Relaxed crystal structures

Sr2Sn3O8 (P63mc), relaxed in r2SCANh:
{"group": "P6_3mc", "cell": {"a": 6.405, "c": 11.249}, "sites": [["Sr", "2b", "1/3", "2/3", 0], ["Sr", "2b", "1/3", "2/3", 0.3977], ["Sn", "6c", 0.1644, 0.8356, 0.6821], ["O", "2a", 0, 0, 0.0841], ["O", "2b", "1/3", "2/3", 0.7816], ["O", "6c", 0.1565, 0.8435, 0.2709], ["O", "6c", 0.4758, 0.5242, 0.5827]]}

Sr4HfSn5O16 (Cm), relaxed in r2SCANh:
{"group": "Cm", "cell": {"a": 11.15, "b": 6.412, "c": 11.221, "beta": 90.17}, "sites": [["Sr", "2a", 0, 0, 0], ["Sr", "2a", 0.0006, 0, 0.3977], ["Sr", "2a", 0.3298, 0, 0.5012], ["Sr", "2a", 0.3327, 0, 0.8975], ["Hf", "2a", 0.5058, 0, 0.1836], ["Sn", "2a", 0.8293, 0, 0.6813], ["Sn", "4b", 0.0826, 0.2536, 0.6819], ["Sn", "4b", 0.2511, 0.2523, 0.1815], ["O", "2a", 0.1397, 0, 0.5825], ["O", "2a", 0.1917, 0, 0.083], ["O", "2a", 0.3363, 0, 0.2824], ["O", "2a", 0.5091, 0, 0.771], ["O", "2a", 0.6643, 0, 0.5835], ["O", "2a", 0.6668, 0, 0.0848], ["O", "2a", 0.8241, 0, 0.2699], ["O", "2a", 0.9983, 0, 0.7813], ["O", "4b", 0.0918, 0.2624, 0.271], ["O", "4b", 0.2434, 0.2648, 0.7697], ["O", "4b", 0.4042, 0.2144, 0.0809], ["O", "4b", 0.427, 0.2862, 0.5822]]}

Sr4MnSn5O16 (C2/m), relaxed in r2SCANh:
{"group": "C2/m", "cell": {"a": 10.389, "b": 6.602, "c": 10.993, "beta": 90.74}, "sites": [["Sr", "4i", 0.0118, 0, 0.2882], ["Sr", "4i", 0.4782, 0, 0.7989], ["Mn", "2a", 0, 0, 0], ["Sn", "2d", 0, 0.5, 0.5], ["Sn", "4e", 0.25, 0.25, 0], ["Sn", "4f", 0.25, 0.25, 0.5], ["O", "4i", 0.1528, 0, 0.8994], ["O", "4i", 0.1694, 0, 0.5791], ["O", "4i", 0.3344, 0, 0.0744], ["O", "4i", 0.3345, 0, 0.3937], ["O", "8j", 0.085, 0.199, 0.0974], ["O", "8j", 0.0891, 0.2901, 0.3934]]}

Sr4AlSn5O16 (Cm), relaxed in r2SCAN:
{"group": "Cm", "cell": {"a": 10.756, "b": 6.427, "c": 11.204, "beta": 94.07}, "sites": [["Sr", "2a", 0, 0, 0], ["Sr", "2a", 0.045, 0, 0.6001], ["Sr", "2a", 0.3542, 0, 0.0996], ["Sr", "2a", 0.4027, 0, 0.5268], ["Al", "2a", 0.5196, 0, 0.8421], ["Sn", "2a", 0.8723, 0, 0.3165], ["Sn", "4b", 0.1269, 0.2526, 0.3192], ["Sn", "4b", 0.2554, 0.2537, 0.8093], ["O", "2a", 0.0357, 0, 0.2174], ["O", "2a", 0.1878, 0, 0.9073], ["O", "2a", 0.1988, 0, 0.4185], ["O", "2a", 0.2758, 0, 0.6964], ["O", "2a", 0.5424, 0, 0.2293], ["O", "2a", 0.6825, 0, 0.9141], ["O", "2a", 0.7154, 0, 0.4193], ["O", "2a", 0.8341, 0, 0.7252], ["O", "4b", 0.0714, 0.3217, 0.7224], ["O", "4b", 0.2796, 0.2705, 0.2216], ["O", "4b", 0.4225, 0.199, 0.9065], ["O", "4b", 0.4745, 0.2853, 0.4203]]}

Sr4TiSn5O16 (Cm), relaxed in r2SCANh:
{"group": "Cm", "cell": {"a": 10.936, "b": 6.434, "c": 11.187, "beta": 90.9}, "sites": [["Sr", "2a", 0, 0, 0], ["Sr", "2a", 0.0138, 0, 0.4022], ["Sr", "2a", 0.3442, 0, 0.8975], ["Sr", "2a", 0.358, 0, 0.5051], ["Ti", "2a", 0.8389, 0, 0.675], ["Sn", "2a", 0.5102, 0, 0.1855], ["Sn", "4b", 0.1025, 0.248, 0.6878], ["Sn", "4b", 0.2566, 0.2529, 0.1844], ["O", "2a", 0.033, 0, 0.7882], ["O", "2a", 0.165, 0, 0.5867], ["O", "2a", 0.1951, 0, 0.0847], ["O", "2a", 0.3423, 0, 0.2853], ["O", "2a", 0.5291, 0, 0.7704], ["O", "2a", 0.6731, 0, 0.0854], ["O", "2a", 0.6894, 0, 0.5862], ["O", "2a", 0.835, 0, 0.2714], ["O", "4b", 0.0977, 0.2677, 0.2761], ["O", "4b", 0.2726, 0.2804, 0.7684], ["O", "4b", 0.4114, 0.211, 0.0839], ["O", "4b", 0.4444, 0.2957, 0.5884]]}

Sr4Sn5GeO16 (Cm), relaxed in r2SCANh:
{"group": "Cm", "cell": {"a": 10.757, "b": 6.462, "c": 11.121, "beta": 93.46}, "sites": [["Sr", "2a", 0, 0, 0], ["Sr", "2a", 0.041, 0, 0.6085], ["Sr", "2a", 0.3549, 0, 0.1074], ["Sr", "2a", 0.3997, 0, 0.5256], ["Sn", "2a", 0.8718, 0, 0.3211], ["Sn", "4b", 0.1261, 0.2526, 0.3235], ["Sn", "4b", 0.252, 0.2492, 0.8152], ["Ge", "2a", 0.5213, 0, 0.84], ["O", "2a", 0.0359, 0, 0.2205], ["O", "2a", 0.1937, 0, 0.9198], ["O", "2a", 0.197, 0, 0.4214], ["O", "2a", 0.2829, 0, 0.7039], ["O", "2a", 0.5425, 0, 0.2361], ["O", "2a", 0.6757, 0, 0.9238], ["O", "2a", 0.7136, 0, 0.4236], ["O", "2a", 0.8322, 0, 0.7399], ["O", "4b", 0.0736, 0.2978, 0.7371], ["O", "4b", 0.2797, 0.2727, 0.2267], ["O", "4b", 0.4215, 0.194, 0.9127], ["O", "4b", 0.4732, 0.2874, 0.4243]]}

Sr4ZrSn5O16 (Cm), relaxed in r2SCANh:
{"group": "Cm", "cell": {"a": 11.191, "b": 6.409, "c": 11.211, "beta": 90.2}, "sites": [["Sr", "2a", 0, 0, 0], ["Sr", "2a", 0.0005, 0, 0.6023], ["Sr", "2a", 0.3277, 0, 0.104], ["Sr", "2a", 0.332, 0, 0.4995], ["Zr", "2a", 0.5065, 0, 0.7862], ["Sn", "2a", 0.828, 0, 0.2833], ["Sn", "4b", 0.0814, 0.2536, 0.284], ["Sn", "4b", 0.2516, 0.2521, 0.7836], ["O", "2a", 0.1379, 0, 0.1846], ["O", "2a", 0.192, 0, 0.6848], ["O", "2a", 0.335, 0, 0.885], ["O", "2a", 0.5085, 0, 0.3735], ["O", "2a", 0.663, 0, 0.1855], ["O", "2a", 0.6683, 0, 0.6869], ["O", "2a", 0.8238, 0, 0.8727], ["O", "2a", 0.9971, 0, 0.3833], ["O", "4b", 0.0927, 0.2609, 0.8731], ["O", "4b", 0.2422, 0.2643, 0.3712], ["O", "4b", 0.4036, 0.2153, 0.6826], ["O", "4b", 0.4259, 0.2859, 0.1843]]}
